Relaxed surfaces of BaRh2Sb2 (I4/mmm)

Miller indices refer to the conventional cell with roughly a = 4.3 Å, c = 13.6 Å. A slab's termination, or an adsorbate's site, needn't be the most stable one. Unless it was free, the lattice is the bulk crystal's, which may come from another functional.

A (001) slab (4 Ba, 8 Rh and 8 Sb atoms), relaxed in r2SCAN:
20
Lattice="6.0607 0 0 0 6.0607 0 0 0 29.405" pbc="T T F"
Ba 0 0 8.416
Sb 3.03 0 9.806
Sb 0 3.03 9.806
Rh 1.539 1.539 11.294
Rh 4.522 1.539 11.294
Rh 1.539 4.522 11.294
Rh 4.522 4.522 11.294
Sb 0 0 12.679
Sb 3.03 3.03 12.843
Ba 3.03 0 14.702
Ba 0 3.03 14.702
Sb 0 0 16.562
Sb 3.03 3.03 16.726
Rh 1.491 1.491 18.111
Rh 4.569 1.491 18.111
Rh 1.491 4.569 18.111
Rh 4.569 4.569 18.111
Sb 3.03 0 19.599
Sb 0 3.03 19.599
Ba 3.03 3.03 20.989

A (001) slab (2 Ba, 4 Rh and 4 Sb atoms), relaxed in r2SCAN with the first 4 atoms held:
10
Lattice="4.2855 0 0 0 4.2855 0 0 0 27.4701" pbc="T T F"
Ba 0 0 12.768
Sb 2.143 2.143 14.702
Rh 2.143 0 16.169
Rh 0 2.143 16.169
Sb 0 0 7.821
Rh 2.143 0 9.295
Rh 0 2.143 9.295
Sb 2.143 2.143 10.737
Sb 0 0 17.651
Ba 2.143 2.143 19.191

A (103) slab (5 Ba, 10 Rh and 10 Sb atoms), relaxed in r2SCAN:
25
Lattice="4.2855 0 0 -2.1428 9.3593 0 0 0 29.8165" pbc="T T F"
Sb 2.143 0.348 8.489
Sb 0 4.157 8.693
Ba 2.143 6.969 8.696
Rh 2.143 2.877 8.896
Rh 0 1.248 9.63
Rh 0 8.877 10.99
Sb 0 6.314 11.452
Ba 2.143 3.501 11.859
Sb 0 0.524 12.054
Rh 2.143 7.33 12.5
Rh 0 5.921 14.074
Sb 0 3.423 14.75
Ba 2.143 0.529 14.908
Sb 2.143 6.994 15.067
Rh 2.143 4.496 15.742
Rh 0 3.088 17.317
Sb 0 0.534 17.762
Ba 0 6.916 17.958
Sb 2.143 4.104 18.365
Rh 2.143 1.54 18.826
Rh 2.143 9.169 20.186
Rh 0 7.54 20.921
Ba 0 3.448 21.121
Sb 2.143 6.26 21.124
Sb 2.143 0.71 21.327

A (105) slab (12 Ba, 24 Rh and 24 Sb atoms), relaxed in r2SCAN:
60
Lattice="8.5711 0 0 -2.1428 12.6909 0 0 0 29.5826" pbc="T T F"
Ba 0.003 0.678 8.252
Sb 2.256 3.084 8.542
Sb 6.314 3.079 8.544
Sb -0.003 6.82 9.298
Rh 2.074 5.477 9.386
Rh 6.496 5.473 9.383
Sb 4.286 6.578 9.614
Rh 0 3.699 9.769
Rh 4.285 3.828 9.941
Ba 2.146 9.276 10.344
Ba 6.427 9.27 10.426
Sb 4.253 11.97 10.54
Sb 0.032 11.98 10.558
Rh 6.387 1.844 10.834
Rh 2.184 1.854 10.837
Rh 6.423 12.666 11.84
Rh 4.29 0.009 11.893
Sb -0.003 2.559 12.02
Sb 4.288 2.601 12.158
Ba 2.108 5.486 12.514
Ba 6.463 5.485 12.522
Sb 0.003 8.289 12.966
Sb 4.281 8.267 12.968
Rh 0.008 10.89 12.983
Rh 4.277 10.879 12.97
Rh 2.146 9.072 14.191
Rh 6.423 9.068 14.197
Sb 2.148 11.662 14.249
Sb 6.423 11.655 14.212
Ba 2.103 1.832 14.786
Ba 6.468 1.842 14.797
Sb 4.281 4.703 15.334
Sb 0.005 4.71 15.37
Rh 0.005 7.297 15.386
Rh 4.282 7.294 15.391
Rh 2.152 5.486 16.613
Rh 6.42 5.475 16.6
Sb 2.147 8.098 16.614
Sb 6.425 8.076 16.617
Ba -0.035 10.881 17.061
Ba 4.321 10.879 17.069
Sb 4.283 1.074 17.424
Sb 0.003 1.116 17.562
Rh 0.005 3.7 17.742
Rh 4.281 3.665 17.69
Rh 2.184 1.831 18.749
Rh 6.388 1.821 18.746
Sb 2.175 4.396 19.043
Sb 6.396 4.386 19.025
Ba 0.002 7.095 19.156
Ba 4.283 7.09 19.238
Rh 2.144 12.538 19.641
Rh 6.428 12.666 19.814
Sb 2.142 9.787 19.969
Rh -0.067 10.892 20.2
Rh 4.354 10.888 20.197
Sb 6.431 9.546 20.284
Sb 2.257 0.595 21.038
Sb 6.315 0.59 21.041
Ba -0.003 2.996 21.33
